Relaxed structures from a DFT study of an O vacancy near the interface of SiO2 on the polar faces of GaN

They can include metastable forms and reference structures, such as a clean host or a free molecule. Learned potentials proposed many of the starting structures, and made any amorphous part.

A reaction's end (Ga79H8N75O72Si33), relaxed in r2SCAN:
267
Lattice="11.4786 0 0 -0.4415 11.4701 0 0.483 -0.349 25.1699" pbc="T T T"
N 2.305 8.874 0.432
N 8.47 7.225 0.508
N 4.604 11.142 0.597
N 9.391 4.205 0.7
N 6.259 4.908 0.739
N 3.231 5.76 0.714
N 0.124 6.502 0.72
N 5.423 8.041 0.68
N 1.898 0.488 0.848
N 1.02 3.494 0.849
N 10.719 9.589 0.826
N 7.732 10.381 0.839
N 10.325 1.212 0.904
N 7.209 1.95 0.891
N 4.123 2.749 0.963
Ga 4.082 9.375 1.208
Ga 3.73 0.91 1.347
Ga 8.025 5.457 1.266
Ga 1.888 7.087 1.262
Ga 10.263 7.761 1.254
Ga 7.211 8.574 1.322
Ga 1.037 10.117 1.321
Ga 6.769 0.139 1.381
Ga 8.989 2.455 1.437
Ga 2.774 4.022 1.433
Ga 11.131 4.762 1.366
Ga 5.009 6.23 1.364
Ga 0.573 1.729 1.501
Ga 5.894 3.213 1.52
Ga 9.464 10.914 1.494
N 1.912 7.073 3.243
N 10.266 7.802 3.244
N 4.107 9.343 3.21
N 6.771 0.145 3.341
N 3.694 0.915 3.327
N 11.161 4.748 3.324
N 8.077 5.52 3.256
N 5.004 6.281 3.305
N 7.209 8.561 3.275
N 1.036 10.097 3.28
N 0.598 1.703 3.421
N 8.97 2.46 3.389
N 5.889 3.215 3.433
N 2.782 4.003 3.367
N 9.434 10.871 3.417
Ga 3.233 5.8 3.938
Ga 0.135 6.55 3.901
Ga 8.524 7.285 3.937
Ga 5.432 8.076 3.915
Ga 2.365 8.841 3.923
Ga 10.757 9.566 3.949
Ga 1.928 0.403 3.964
Ga 10.305 1.193 4.029
Ga 7.21 1.923 4.01
Ga 4.104 2.705 3.993
Ga 1.016 3.499 3.998
Ga 9.389 4.262 3.967
Ga 6.334 5.023 3.976
Ga 7.655 10.34 3.972
Ga 4.563 11.103 3.952
N 1.917 0.406 5.92
N 7.205 1.936 5.947
N 4.107 2.717 5.942
N 1.019 3.486 5.932
N 9.391 4.26 5.92
N 6.331 5.025 5.924
N 3.252 5.794 5.883
N 0.148 6.55 5.874
N 8.531 7.296 5.902
N 5.453 8.073 5.885
N 2.374 8.851 5.883
N 10.769 9.581 5.903
N 7.666 10.345 5.928
N 4.574 11.111 5.914
N 10.311 1.183 5.977
Ga 3.682 0.915 6.54
Ga 2.783 4.023 6.534
Ga 11.166 4.762 6.522
Ga 1.929 7.064 6.502
Ga 10.294 7.816 6.543
Ga 6.783 0.147 6.569
Ga 0.615 1.694 6.57
Ga 8.968 2.467 6.554
Ga 5.889 3.238 6.551
Ga 8.079 5.53 6.597
Ga 5.009 6.296 6.561
Ga 7.214 8.568 6.568
Ga 4.137 9.331 6.564
Ga 1.041 10.1 6.568
Ga 9.442 10.841 6.563
N 1.953 7.072 8.431
N 6.801 0.152 8.522
N 3.685 0.923 8.488
N 0.635 1.695 8.54
N 8.961 2.456 8.49
N 5.886 3.244 8.498
N 2.766 4.045 8.471
N 11.159 4.75 8.465
N 5.021 6.292 8.521
N 10.294 7.826 8.499
N 7.233 8.574 8.53
N 4.158 9.329 8.528
N 1.05 10.109 8.542
N 9.474 10.83 8.521
N 8.066 5.523 8.567
Ga 4.086 2.75 9.042
Ga 0.186 6.55 9.008
Ga 10.3 1.18 9.065
Ga 7.195 1.957 9.142
Ga 1.022 3.519 9.126
Ga 9.403 4.228 9.142
Ga 2.374 8.821 9.149
Ga 4.58 11.139 9.12
Ga 1.958 0.406 9.19
Ga 6.289 5.005 9.233
Ga 3.248 5.808 9.166
Ga 8.543 7.306 9.202
Ga 5.493 8.047 9.202
Ga 10.795 9.564 9.235
Ga 7.705 10.354 9.179
N 4.02 2.788 10.921
N 0.248 6.542 10.877
N 10.309 1.182 10.979
N 7.162 1.964 11.095
N 0.966 3.52 11.138
N 9.389 4.196 11.086
N 3.254 5.815 11.093
N 2.409 8.836 11.089
N 7.773 10.381 11.123
N 4.568 11.165 11.076
N 8.547 7.287 11.186
N 5.526 8.061 11.187
N 1.976 0.442 11.254
N 6.235 4.975 11.251
N 10.867 9.499 11.278
Ga 0.563 1.692 11.48
Ga 4.166 9.359 11.54
Ga 11.129 4.869 11.606
Ga 6.825 0.164 11.708
Ga 3.794 1.064 11.719
Ga 8.958 2.407 11.725
Ga 5.748 3.132 11.708
Ga 10.384 7.623 11.678
Ga 2.775 4.046 11.764
Ga 8.043 5.461 11.753
Ga 1.92 7.046 11.778
Ga 9.564 10.877 11.762
Ga 4.942 6.307 11.949
Ga 7.292 8.633 11.888
Ga 1.18 10.084 11.971
O 10.647 6.006 13.086
O 4.843 2.019 13.171
H 2.751 3.983 13.286
H 1.679 7.072 13.291
O 10.698 -0.053 13.39
H 4.714 9.668 13.39
O 6.089 11.241 13.429
O 8.869 1.872 13.452
O 8.163 5.294 13.541
H 4.433 8.953 13.456
O 2.002 10.132 13.631
O 7.392 8.959 13.69
O 4.729 6.475 13.78
Si 9.584 5.535 14.242
Si 9.681 0.795 14.348
Si 6.931 10.322 14.46
Si 4.851 2.324 14.791
O 6.022 3.463 14.932
O 10.057 4.176 14.957
O 8.213 11.177 15.005
O 3.122 8.114 15.055
Si 2.562 9.656 15.09
Si 3.887 6.684 15.153
O 3.428 2.915 15.272
O 2.768 5.491 15.31
O 9.583 6.77 15.291
O 10.535 1.613 15.468
O 5.092 0.976 15.631
O 5.835 10.067 15.646
O 0.915 3.496 15.663
Si 10.835 3.141 15.923
Si 2.428 4.019 15.905
O 7.347 5.714 16.041
Si 4.433 10.854 15.976
Si 6.736 4.192 16.2
O 1.385 9.688 16.203
Si 8.471 6.853 16.449
O 4.775 6.713 16.551
O 7.854 3.172 16.75
O 8.105 8.426 16.673
O 10.384 9.857 16.861
O 5.576 4.357 17.324
O 10.315 3.289 17.471
O 2.594 4.077 17.489
Si 0.408 9.627 17.47
Si 8.914 9.581 17.499
O 4.134 10.724 17.564
O 7.95 10.861 17.718
Si 5.242 5.856 17.871
O 9.087 6.388 17.872
Si 8.8 3.114 18.074
O 0.514 8.194 18.253
O 0.822 10.82 18.51
O 6.578 6.34 18.701
O 8.578 1.724 18.852
Si 2.687 4.833 18.897
O 4.026 5.756 18.926
Si 7.925 0.255 19.021
O 9.307 9.133 19.015
Si 4.803 -0.186 19.06
O 8.338 4.281 19.113
O 1.409 5.799 19.123
Si 8.117 5.891 19.076
O 6.335 0.303 19.177
O 3.899 1.145 19.278
Si 0.962 7.3 19.538
O 2.785 3.629 19.953
Si 1.113 -0.17 20.061
O 3.976 10.055 20.066
O 2.255 8.003 20.209
O 1.583 1.355 20.343
Si 3.05 2.081 20.304
Si 9.36 10.056 20.357
O 8.051 10.997 20.362
O 8.588 6.557 20.464
O 10.604 11.082 20.46
O 11.208 7.133 20.601
Si 2.809 9.339 20.938
O 1.572 10.378 21.03
Si 9.756 7.331 21.282
O 9.445 8.911 21.477
O 3.932 2.198 21.656
O 5.343 0.056 22.327
O 3.211 8.907 22.456
Si 4.827 1.498 22.791
O 9.67 6.744 22.817
O 5.732 8.978 23.394
O 6.053 2.257 23.546
O 4.924 4.483 23.502
O 11.077 4.593 23.538
O 1.092 7.673 23.527
O 9.783 2.237 23.618
O 8.374 4.426 23.63
O 2.334 5.073 23.555
O 6.985 6.577 23.647
O 1.128 1.211 23.73
O 7.8 -0.236 23.793
O 4.291 6.926 23.798
O 8.332 8.645 23.832
Si 2.275 8.715 23.783
Ga 5.61 10.72 23.766
O 9.925 10.663 23.816
O 3.705 1.063 23.95
Ga 0.762 5.913 23.929
Si 8.542 7.058 23.936
O 1.654 10.225 23.867
Si 9.802 3.778 24.045
Ga 6.612 4.02 23.957
Ga 10.865 0.905 24.099
Si 3.786 5.402 24.086
Si 5.748 7.579 24.078
Si 8.459 10.182 24.237
Si 2.321 0.302 24.258
H 7.668 1.57 25.035
H 1.509 3.091 24.995
H 11.146 9.359 24.979
H 4.683 2.423 25.117

A reaction's end (Ga79H8N75O72Si33), relaxed in r2SCAN:
267
Lattice="11.4786 0 0 -0.4415 11.4701 0 0.483 -0.349 25.1699" pbc="T T T"
N 2.308 8.869 0.43
N 8.47 7.223 0.51
N 4.605 11.138 0.591
N 9.393 4.203 0.693
N 6.262 4.904 0.736
N 3.233 5.755 0.709
N 0.126 6.499 0.715
N 5.423 8.038 0.676
N 1.9 0.486 0.841
N 1.022 3.491 0.844
N 10.72 9.587 0.821
N 7.733 10.38 0.834
N 10.327 1.209 0.899
N 7.21 1.948 0.886
N 4.125 2.746 0.959
Ga 4.084 9.372 1.211
Ga 3.731 0.907 1.347
Ga 8.027 5.453 1.268
Ga 1.89 7.082 1.263
Ga 10.266 7.758 1.255
Ga 7.21 8.573 1.323
Ga 1.038 10.115 1.32
Ga 6.77 0.138 1.38
Ga 8.99 2.452 1.434
Ga 2.776 4.018 1.434
Ga 11.133 4.759 1.364
Ga 5.011 6.226 1.364
Ga 0.575 1.727 1.499
Ga 5.895 3.209 1.52
Ga 9.466 10.911 1.493
N 1.913 7.07 3.238
N 10.267 7.8 3.24
N 4.107 9.341 3.205
N 6.771 0.144 3.336
N 3.695 0.914 3.322
N 11.162 4.746 3.319
N 8.077 5.517 3.252
N 5.004 6.279 3.301
N 7.208 8.56 3.271
N 1.036 10.095 3.276
N 0.599 1.702 3.417
N 8.97 2.459 3.383
N 5.889 3.214 3.431
N 2.783 4.001 3.365
N 9.434 10.869 3.412
Ga 3.234 5.798 3.94
Ga 0.137 6.548 3.902
Ga 8.523 7.283 3.936
Ga 5.432 8.073 3.914
Ga 2.366 8.839 3.921
Ga 10.758 9.564 3.947
Ga 1.929 0.401 3.964
Ga 10.305 1.192 4.026
Ga 7.21 1.922 4.009
Ga 4.104 2.702 3.995
Ga 1.016 3.498 3.997
Ga 9.39 4.261 3.965
Ga 6.333 5.021 3.978
Ga 7.653 10.338 3.971
Ga 4.562 11.102 3.951
N 1.918 0.404 5.916
N 7.203 1.936 5.943
N 4.107 2.715 5.941
N 1.02 3.485 5.929
N 9.392 4.261 5.915
N 6.329 5.025 5.922
N 3.253 5.793 5.882
N 0.151 6.548 5.87
N 8.528 7.296 5.897
N 5.451 8.072 5.877
N 2.374 8.849 5.875
N 10.769 9.58 5.898
N 7.661 10.343 5.922
N 4.572 11.111 5.906
N 10.311 1.184 5.97
Ga 3.684 0.911 6.544
Ga 8.967 2.468 6.55
Ga 2.784 4.023 6.535
Ga 11.167 4.761 6.523
Ga 1.932 7.066 6.505
Ga 10.292 7.813 6.535
Ga 6.778 0.147 6.568
Ga 0.616 1.693 6.567
Ga 5.889 3.238 6.551
Ga 8.077 5.529 6.594
Ga 5.01 6.3 6.568
Ga 7.208 8.567 6.571
Ga 4.138 9.33 6.561
Ga 1.044 10.096 6.567
Ga 9.438 10.841 6.553
N 1.958 7.075 8.432
N 6.795 0.154 8.516
N 3.686 0.919 8.49
N 0.634 1.695 8.536
N 8.96 2.461 8.482
N 5.885 3.248 8.498
N 2.766 4.043 8.471
N 11.162 4.75 8.465
N 5.021 6.299 8.524
N 10.289 7.82 8.488
N 7.223 8.573 8.528
N 4.159 9.33 8.508
N 1.052 10.104 8.537
N 9.466 10.834 8.504
N 8.066 5.522 8.561
Ga 4.087 2.749 9.038
Ga 0.192 6.553 9.003
Ga 10.296 1.182 9.052
Ga 7.194 1.956 9.136
Ga 1.022 3.517 9.127
Ga 9.403 4.231 9.142
Ga 4.578 11.117 9.14
Ga 1.956 0.402 9.176
Ga 6.289 5.013 9.234
Ga 3.251 5.808 9.165
Ga 8.534 7.305 9.193
Ga 5.472 8.065 9.233
Ga 2.397 8.827 9.168
Ga 10.784 9.565 9.201
Ga 7.698 10.355 9.167
N 4.024 2.792 10.923
N 0.251 6.545 10.875
N 10.304 1.187 10.962
N 7.17 1.969 11.088
N 0.969 3.512 11.14
N 9.394 4.201 11.086
N 3.261 5.809 11.093
N 2.428 8.841 11.085
N 7.763 10.383 11.108
N 4.571 11.158 11.071
N 8.546 7.283 11.179
N 5.515 8.069 11.192
N 10.833 9.503 11.227
N 1.973 0.43 11.26
N 6.242 4.98 11.255
Ga 0.557 1.682 11.484
Ga 11.137 4.87 11.603
Ga 10.378 7.631 11.64
Ga 6.804 0.161 11.687
Ga 3.809 1.054 11.664
Ga 8.96 2.41 11.719
Ga 5.76 3.139 11.692
Ga 9.549 10.883 11.736
Ga 2.777 4.048 11.767
Ga 8.049 5.462 11.761
Ga 1.936 7.062 11.76
Ga 4.169 9.37 11.829
Ga 4.949 6.331 11.94
Ga 7.27 8.629 11.858
Ga 1.141 10.048 11.87
O 10.681 5.994 13.096
O 4.869 2.042 13.182
H 2.743 3.966 13.291
H 1.711 7.019 13.278
O 6.641 -0.112 13.449
O 10.718 -0.023 13.352
H 4.215 9.426 13.362
O 8.921 1.924 13.467
O 8.192 5.303 13.555
O 7.427 8.98 13.661
O 1.551 9.905 13.684
O 4.738 6.436 13.789
Si 9.616 5.542 14.248
Si 9.72 0.816 14.332
Si 7.001 10.353 14.401
Si 4.906 2.398 14.772
O 6.046 3.555 14.914
O 10.085 4.2 15
Si 2.255 9.394 14.991
O 8.283 11.171 15.008
O 3.083 8.052 15.135
Si 3.916 6.635 15.153
H 3.464 10.53 15.182
O 3.468 2.888 15.311
O 2.792 5.458 15.332
O 9.619 6.787 15.295
O 10.569 1.611 15.473
O 5.922 10.092 15.64
O 5.256 1.091 15.681
O 0.944 3.47 15.688
Si 10.856 3.138 15.936
Si 2.453 3.991 15.927
O 7.377 5.752 16.058
Si 4.699 11.016 16.064
Si 6.771 4.233 16.201
O 1.446 9.692 16.322
Si 8.51 6.88 16.453
O 4.795 6.713 16.553
O 7.875 3.191 16.741
O 8.134 8.451 16.678
O 10.407 9.882 16.869
O 5.613 4.369 17.334
O 10.334 3.275 17.488
O 2.62 4.06 17.512
Si 0.393 9.636 17.543
Si 8.928 9.613 17.5
O 4.166 10.761 17.542
O 7.946 10.883 17.725
Si 5.263 5.865 17.879
O 9.112 6.421 17.886
Si 8.812 3.128 18.073
O 0.495 8.193 18.29
O 0.811 10.833 18.561
O 6.594 6.364 18.707
O 8.567 1.745 18.862
Si 2.706 4.837 18.908
O 4.044 5.762 18.93
Si 7.933 0.272 19.037
O 9.335 9.182 19.019
Si 4.803 -0.172 19.081
O 8.351 4.302 19.103
O 1.425 5.803 19.127
Si 8.132 5.911 19.078
O 6.336 0.308 19.177
O 3.887 1.147 19.274
Si 0.964 7.291 19.565
O 2.799 3.642 19.974
O 3.967 10.048 20.04
Si 1.114 -0.149 20.114
O 2.253 8.011 20.22
Si 3.06 2.094 20.321
O 1.592 1.375 20.376
Si 9.37 10.074 20.381
O 8.056 11.012 20.374
O 8.594 6.569 20.471
O 10.608 11.105 20.517
O 11.216 7.116 20.626
Si 2.815 9.341 20.953
O 1.592 10.395 21.058
Si 9.762 7.329 21.3
O 9.456 8.912 21.479
O 3.967 2.201 21.648
O 5.347 0.047 22.324
O 3.228 8.906 22.461
Si 4.84 1.49 22.796
O 9.673 6.742 22.829
O 5.736 8.969 23.384
O 6.064 2.249 23.548
O 4.927 4.472 23.499
O 11.079 4.592 23.529
O 2.338 5.064 23.548
O 1.108 7.664 23.514
O 9.791 2.236 23.608
O 8.377 4.419 23.62
O 6.987 6.572 23.646
O 1.131 1.198 23.715
O 7.801 -0.243 23.781
O 4.294 6.917 23.791
O 8.334 8.643 23.827
Si 2.285 8.707 23.79
Ga 5.612 10.709 23.769
O 9.924 10.662 23.806
O 3.704 1.063 23.939
Ga 0.769 5.907 23.929
Si 8.541 7.057 23.945
O 1.665 10.219 23.862
Si 9.805 3.775 24.039
Ga 6.617 4.017 23.96
Ga 10.867 0.902 24.099
Si 3.789 5.393 24.084
Si 5.75 7.573 24.076
Si 8.459 10.18 24.235
Si 2.324 0.297 24.255
H 7.668 1.568 25.03
H 1.513 3.09 24.99
H 11.147 9.356 24.974
H 4.684 2.422 25.114

A reaction's end (Ga79H8N75O72Si33), relaxed in r2SCAN:
267
Lattice="11.4786 0 0 -0.4415 11.4701 0 0.483 -0.349 25.1699" pbc="T T T"
N 2.311 8.877 0.433
N 8.478 7.229 0.508
N 4.612 11.144 0.602
N 9.396 4.209 0.705
N 6.266 4.91 0.743
N 3.238 5.763 0.719
N 0.131 6.505 0.726
N 5.431 8.043 0.684
N 10.725 9.593 0.83
N 7.74 10.382 0.84
N 1.904 0.489 0.851
N 10.331 1.215 0.909
N 7.216 1.953 0.897
N 1.026 3.497 0.854
N 4.131 2.753 0.968
Ga 4.088 9.377 1.211
Ga 3.737 0.912 1.349
Ga 8.032 5.461 1.271
Ga 1.894 7.091 1.266
Ga 10.269 7.764 1.259
Ga 7.218 8.577 1.325
Ga 1.044 10.118 1.325
Ga 6.777 0.14 1.386
Ga 8.995 2.458 1.442
Ga 2.781 4.026 1.439
Ga 11.137 4.765 1.371
Ga 5.016 6.233 1.369
Ga 0.579 1.732 1.506
Ga 5.902 3.216 1.526
Ga 9.47 10.917 1.499
N 1.917 7.077 3.247
N 10.27 7.807 3.249
N 4.113 9.346 3.214
N 6.779 0.148 3.348
N 3.701 0.919 3.33
N 11.165 4.752 3.329
N 8.082 5.524 3.262
N 5.011 6.285 3.31
N 7.214 8.566 3.28
N 1.04 10.1 3.285
N 0.603 1.707 3.425
N 8.975 2.464 3.393
N 5.896 3.22 3.439
N 2.788 4.008 3.371
N 9.439 10.875 3.421
Ga 3.239 5.805 3.943
Ga 0.14 6.555 3.905
Ga 8.528 7.289 3.945
Ga 5.438 8.079 3.92
Ga 2.371 8.845 3.927
Ga 1.934 0.408 3.967
Ga 10.309 1.197 4.035
Ga 7.217 1.927 4.017
Ga 4.11 2.709 3.996
Ga 1.021 3.503 4.002
Ga 9.393 4.265 3.973
Ga 6.339 5.027 3.985
Ga 10.761 9.571 3.955
Ga 7.661 10.342 3.981
Ga 4.569 11.107 3.955
N 1.921 0.411 5.921
N 4.114 2.724 5.944
N 1.025 3.492 5.936
N 9.393 4.263 5.926
N 6.334 5.032 5.934
N 3.26 5.8 5.888
N 0.151 6.556 5.877
N 8.533 7.302 5.912
N 5.458 8.078 5.892
N 2.378 8.856 5.887
N 10.771 9.588 5.909
N 7.671 10.347 5.94
N 4.579 11.116 5.918
N 10.314 1.186 5.982
N 7.211 1.94 5.955
Ga 3.686 0.922 6.539
Ga 2.79 4.029 6.536
Ga 11.169 4.767 6.524
Ga 1.933 7.068 6.503
Ga 10.297 7.823 6.548
Ga 6.789 0.152 6.575
Ga 0.618 1.699 6.574
Ga 8.974 2.468 6.567
Ga 5.895 3.242 6.558
Ga 8.083 5.534 6.604
Ga 5.014 6.305 6.574
Ga 7.215 8.573 6.585
Ga 4.143 9.336 6.566
Ga 1.044 10.106 6.569
Ga 9.446 10.848 6.577
N 1.956 7.073 8.432
N 6.806 0.156 8.528
N 3.688 0.933 8.483
N 0.638 1.701 8.54
N 8.969 2.454 8.506
N 5.893 3.25 8.507
N 2.774 4.053 8.471
N 11.16 4.757 8.464
N 5.026 6.307 8.541
N 10.293 7.834 8.505
N 4.162 9.336 8.532
N 1.052 10.115 8.541
N 9.476 10.839 8.538
N 8.071 5.528 8.574
N 7.228 8.579 8.554
Ga 4.091 2.758 9.045
Ga 0.186 6.556 9.007
Ga 10.314 1.186 9.095
Ga 1.026 3.526 9.12
Ga 9.407 4.231 9.146
Ga 2.376 8.825 9.138
Ga 4.581 11.15 9.111
Ga 1.961 0.414 9.19
Ga 7.199 1.958 9.154
Ga 6.295 5.011 9.242
Ga 3.251 5.813 9.174
Ga 8.545 7.31 9.214
Ga 5.485 8.063 9.232
Ga 10.798 9.571 9.24
Ga 7.707 10.36 9.199
N 4.026 2.8 10.927
N 0.247 6.552 10.877
N 10.337 1.188 11.017
N 7.163 1.957 11.11
N 0.975 3.539 11.11
N 9.393 4.195 11.09
N 3.258 5.823 11.104
N 2.413 8.833 11.074
N 7.774 10.385 11.143
N 4.562 11.184 11.062
N 1.985 0.446 11.23
N 8.545 7.292 11.198
N 6.241 4.983 11.255
N 5.503 8.09 11.261
N 10.873 9.506 11.285
Ga 0.595 1.72 11.52
Ga 11.134 4.874 11.595
Ga 4.149 9.401 11.553
Ga 6.812 0.157 11.734
Ga 3.795 1.071 11.713
Ga 8.963 2.405 11.733
Ga 5.755 3.139 11.713
Ga 10.385 7.629 11.683
Ga 2.773 4.056 11.757
Ga 8.049 5.462 11.761
Ga 1.919 7.053 11.778
Ga 9.565 10.876 11.78
Ga 7.293 8.638 11.922
Ga 1.197 10.089 11.94
Ga 4.943 6.304 11.975
O 10.658 5.995 13.087
O 4.855 2.006 13.171
H 2.702 3.945 13.28
H 1.669 7.086 13.289
O 10.622 -0.119 13.45
O 5.974 11.067 13.393
O 8.827 1.852 13.454
O 8.178 5.268 13.546
H 0.753 1.485 13.624
H 1.143 2.138 13.568
O 2.132 10.129 13.562
O 7.428 8.905 13.727
O 4.768 6.34 13.805
Si 9.6 5.514 14.242
Si 9.608 0.77 14.37
Si 6.875 10.25 14.465
Si 4.859 2.302 14.793
O 6.029 3.438 14.941
O 10.08 4.153 14.949
O 3.191 8.088 14.977
Si 2.624 9.62 15.045
O 8.101 11.189 15.007
Si 3.911 6.643 15.145
O 3.43 2.893 15.268
O 2.759 5.475 15.324
O 9.601 6.741 15.298
O 10.49 1.59 15.477
O 5.105 0.945 15.619
O 0.92 3.449 15.686
O 5.824 10.007 15.686
Si 10.828 3.115 15.934
Si 2.433 3.997 15.913
O 7.352 5.699 16.04
Si 4.435 10.825 15.976
O 1.401 9.629 16.124
Si 6.742 4.177 16.203
Si 8.481 6.832 16.448
O 4.775 6.692 16.557
O 8.123 8.407 16.667
O 7.865 3.163 16.754
O 10.414 9.824 16.838
O 5.587 4.341 17.331
Si 0.449 9.593 17.42
O 10.319 3.275 17.481
O 2.613 4.048 17.495
Si 8.946 9.555 17.485
O 4.107 10.715 17.56
O 8.004 10.852 17.706
Si 5.25 5.84 17.876
O 9.093 6.366 17.872
Si 8.802 3.101 18.084
O 0.554 8.171 18.225
O 0.872 10.791 18.455
O 6.587 6.328 18.705
O 8.579 1.711 18.857
Si 2.7 4.813 18.899
O 4.037 5.737 18.933
Si 7.95 0.229 19.007
O 9.329 9.099 19.001
Si 4.818 -0.208 19.054
O 6.359 0.254 19.145
O 8.342 4.268 19.124
O 1.418 5.777 19.115
Si 8.125 5.879 19.081
O 3.943 1.14 19.288
Si 0.981 7.282 19.522
Si 1.14 -0.196 20.007
O 2.797 3.613 19.958
O 3.993 10.037 20.064
O 2.275 7.976 20.2
O 1.605 1.329 20.301
Si 3.068 2.064 20.3
Si 9.386 10.036 20.332
O 8.073 10.971 20.349
O 10.626 11.067 20.392
O 8.601 6.55 20.463
O 11.223 7.122 20.584
Si 2.821 9.318 20.927
O 1.577 10.351 20.996
Si 9.775 7.324 21.276
O 9.48 8.907 21.468
O 3.924 2.187 21.667
O 5.351 0.054 22.331
O 3.212 8.899 22.452
Si 4.833 1.495 22.796
O 9.682 6.743 22.815
O 5.738 8.98 23.399
O 6.059 2.258 23.546
O 4.93 4.482 23.508
O 11.084 4.595 23.544
O 1.093 7.676 23.532
O 9.79 2.24 23.623
O 8.381 4.427 23.633
O 2.341 5.078 23.56
O 6.995 6.582 23.649
O 1.138 1.215 23.735
O 7.809 -0.233 23.795
O 4.301 6.927 23.802
O 8.346 8.65 23.825
Si 2.279 8.717 23.782
Ga 5.62 10.723 23.771
O 9.935 10.668 23.817
Ga 0.768 5.916 23.935
Si 8.553 7.063 23.933
O 1.665 10.23 23.862
O 3.717 1.061 23.961
Si 9.808 3.78 24.05
Ga 6.618 4.02 23.961
Ga 10.874 0.909 24.104
Si 3.793 5.404 24.091
Si 5.758 7.58 24.082
Si 8.468 10.185 24.237
Si 2.329 0.304 24.263
H 7.675 1.572 25.04
H 1.515 3.094 25
H 11.152 9.362 24.982
H 4.691 2.429 25.123
